Relaxed structures from a DFT study of these cases:
- an O vacancy near the interface of amorphous HfO2 on amorphous InGa3Zn2O8
- an O vacancy with added F near the interface of amorphous HfO2 on amorphous InGa3Zn2O8

They can include metastable forms and reference structures, such as a clean host or a free molecule. Learned potentials proposed many of the starting structures, and made any amorphous part.

A periodic cell (FGa30Hf40In10O159Zn20, charge +1), relaxed in HSE06:
260
Lattice="11 0 0 0 11 0 0 0 25.96" pbc="T T T"
O 6.251 8.411 0.002
Ga 0.853 4.852 0.159
O 0.623 1.339 0.393
Ga 1.786 9.367 0.553
O 4.493 5.75 0.727
O 4.285 10.987 0.663
O 0.466 8.103 0.849
O 10.258 5.848 0.931
O 3.418 8.46 0.902
Zn 4.754 1.89 0.982
In 9.746 2.431 1.095
O 7.704 9.963 1.289
Zn 7.282 0.843 1.69
O 1.806 5.51 1.651
O 7.168 5.845 1.692
Zn 7.062 7.962 1.756
In 9.772 9.798 1.817
Zn 5.683 4.575 2.048
O 1.031 10.372 1.952
Ga 1.394 1.284 2.138
O 6.207 2.615 2.134
Ga 4.484 9.768 2.085
O 3.141 2.02 2.184
Ga 0.493 6.771 2.254
O 8.993 7.777 2.338
O 0.582 3.016 2.4
In 3.447 6.759 2.427
O 9.335 0.85 2.47
O 8.908 3.726 2.545
Ga 8.885 5.614 2.508
Zn 2.588 3.839 2.683
O 5.202 8.068 2.841
O 5.763 0.042 2.985
O 1.707 7.84 3.141
O 4.205 4.895 3.352
O 10.579 5.791 3.54
O 3.332 10.154 3.476
Zn 7.535 2.887 3.588
Zn 4.038 1.001 3.693
Ga 1.5 9.646 3.719
Ga 0.13 4.061 3.879
O 10.274 9.622 3.976
O 1.153 0.74 4.088
O 8.175 6.037 4.28
In 10.067 0.768 4.49
In 9.018 7.948 4.475
Ga 6.725 10.63 4.469
O 1.866 4.267 4.568
Ga 5.42 7.857 4.684
O 7.066 8.864 4.688
O 3.465 6.885 4.862
O 8.017 0.915 4.961
O 10.221 2.943 5.028
O 6.605 3.539 5.094
Ga 3.441 5.039 5.128
O 3.678 1.934 5.281
Ga 7.202 5.178 5.523
O 1.587 9.29 5.578
O 5.885 6.421 5.696
O 5.86 0.201 5.995
In 1.893 1.237 6.01
Ga 2.739 8.013 6.088
Zn 5.058 2.89 6.151
O 4.544 8.676 6.319
O 9.686 7.879 6.449
O 10.78 0.298 6.565
Zn 10.984 9.294 6.665
Ga 7.432 1.068 6.764
Ga 10.412 3.343 6.795
O 4.049 4.519 6.812
Ga 4.715 10.351 7.112
O 7.945 5.16 7.237
O 1.03 2.621 7.315
O 10.52 5.089 7.318
Zn 5.614 7.227 7.374
O 3.006 10.989 7.386
O 6.294 2.286 7.572
O 9.054 2.28 7.574
Ga 9.131 6.558 7.584
O 2.013 7.393 7.665
O 8.27 10.72 7.816
Zn 1.015 5.787 8.131
Ga 9.889 0.598 8.193
O 7.348 7.577 8.285
In 7.649 3.598 8.641
O 5.732 10.286 8.629
Ga 4.185 4.664 8.734
O 0.37 9.773 8.669
O 4.484 6.668 8.847
Ga 7.422 9.367 8.844
Ga 2.162 10.332 8.886
Zn 1.76 2.635 9.019
O 3.751 2.881 9.145
Zn 5.417 1.589 9.185
O 10.14 6.888 9.202
Ga 2.788 7.377 9.414
O 5.997 4.673 9.503
O 2.358 5.435 9.565
O 3.39 9.154 9.59
O 1.915 0.769 9.956
O 9.868 0.935 10.024
Ga 10.712 8.666 10.036
O 7.114 2.123 10.12
In 6.235 6.67 10.112
O 8.914 9.222 10.165
O 8.892 4.106 10.364
Ga 9.703 5.715 10.538
O 6.438 8.793 10.508
O 1.299 7.768 10.597
Ga 4.839 9.872 10.619
O 4.77 0.688 10.715
O 1.159 3.133 10.782
Ga 8.294 1.048 10.998
Zn 0.459 0.422 11.123
F 8.164 6.571 11.131
In 3.279 1.988 11.211
Ga 1.88 4.804 11.402
Zn 7.309 3.545 11.586
O 3.558 4.01 11.693
O 0.002 5.287 11.701
Ga 7.894 9.061 11.716
O 0.09 9.577 11.845
O 5.157 6.628 11.86
In 10.365 3.121 12.131
O 7.595 10.823 12.194
O 4.567 9.358 12.351
O 8.44 2.159 12.495
Ga 4.758 5.027 12.54
Ga 1.156 8.014 12.489
O 0.047 1.25 12.826
O 2.129 6.295 12.809
O 2.868 0.939 12.938
O 6.264 4.111 13.005
Zn 5.723 8.03 13.164
O 7.666 8.132 13.209
O 1.279 3.676 13.379
O 10.625 7.388 13.405
Zn 10.447 10.402 13.487
Zn 3.511 10.202 13.613
O 9.723 4.223 13.838
Hf 0.287 5.513 13.9
O 2.143 8.607 14.027
Hf 7.421 0.86 14.129
Hf 1.615 1.889 14.148
O 4.32 5.25 14.371
Zn 8.974 7.491 14.513
Hf 3.211 6.938 14.714
O 8.949 10.712 14.688
O 5.747 2.046 14.752
O 4.967 7.942 14.94
Hf 5.748 4.035 15.085
O 0.57 10.799 15.064
O 6.164 10.629 15.264
O 8.495 2.154 15.351
O 1.692 5.698 15.377
O 3.064 2.442 15.516
O 3.325 10.579 15.507
O 7.337 5.077 15.626
O 10.105 5.959 15.631
O 0.438 2.178 15.786
Hf 9.149 4.114 15.838
Hf 9.963 0.853 16.111
Hf 4.615 0.98 16.137
O 8.001 7.968 16.093
Hf 1.606 9.457 16.167
Hf 6.184 8.866 16.435
O 2.76 7.701 16.593
O 0.033 8.116 16.71
O 5.417 3.961 17.061
O 10.971 4.119 17.062
Hf 0.699 6.204 17.099
Hf 1.846 2.99 17.171
O 5.517 7.185 17.548
O 10.108 10.385 17.492
O 5.964 1.206 17.62
O 8.453 4.266 17.739
Hf 9.151 8.494 17.736
Hf 6.854 5.602 17.841
O 9.548 1.834 17.881
O 3.513 1.868 17.893
O 4.945 9.714 17.901
O 7.492 9.672 17.914
O 2.16 10.115 17.89
O 2.189 4.832 18.015
Hf 3.71 8.069 18.448
O 1.069 1.789 18.576
O 8.259 6.844 18.66
Hf 5.285 2.826 18.824
Hf 10.077 3.645 18.919
O 10.768 5.76 18.917
O 1.679 7.507 18.978
Hf 6.418 10.933 19.223
Hf 10.083 0.417 19.253
Hf 2.685 0.501 19.328
O 6.11 4.732 19.46
O 10.149 8.432 19.538
O 3.855 6.434 19.666
O 6.922 2.083 19.809
Hf 1.792 5.62 19.929
O 4.638 0.933 19.989
O 3.276 9.412 20.083
O 8.371 10.802 20.109
O 0.787 10.779 20.171
O 0.746 3.898 20.329
O 8.88 4.525 20.287
O 9.892 2.073 20.449
O 4.191 3.439 20.442
Hf 9.47 6.507 20.45
Hf 0.974 8.768 20.507
O 6.144 9.749 20.92
O 2.375 1.593 21.137
Hf 4.737 5.323 21.2
Hf 7.585 3.282 21.28
O 0.417 6.793 21.265
O 8.06 7.688 21.316
Hf 0.575 2.28 21.531
O 2.664 5.605 21.75
Hf 8.104 9.632 21.798
Hf 4.378 9.053 21.869
O 10.272 9.469 21.926
Hf 4.213 2.01 22.011
O 6.63 4.921 22.001
O 5.286 7.188 22.009
O 2.285 8.444 22.136
O 6.222 2.161 22.511
O 9.133 5.738 22.5
O 4.244 10.968 22.53
O 8.697 2.808 22.906
O 4.231 3.972 22.903
Hf 7.228 6.697 22.95
O 0.488 3.46 23.127
Hf 1.629 6.778 23.074
O 0.429 0.934 23.233
O 7.147 8.737 23.454
O 8.669 10.749 23.481
Hf 10.659 10.152 23.733
Hf 9.675 4.348 23.831
O 3.169 1.712 24.024
O 0.343 8.214 23.976
O 4.251 8.926 24.011
Hf 7.096 2.227 24.408
O 3.086 6.359 24.41
O 0.295 5.794 24.497
O 5.772 5.977 24.464
Hf 3.927 10.863 24.562
O 6.081 0.328 24.702
Hf 1.271 2.168 24.674
O 8.424 6.704 24.749
Hf 4.129 4.49 24.782
O 8.024 3.978 24.993
O 1.921 10.317 24.969
Hf 7.49 9.945 25.124
O 5.416 3.024 25.41
Hf 10.181 7.363 25.383
Hf 4.612 7.463 25.351
O 10.664 3.494 25.52
O 2.319 3.82 25.468
O 9.599 9.427 25.489
Zn 7.215 5.516 25.783
O 8.212 1.344 25.892
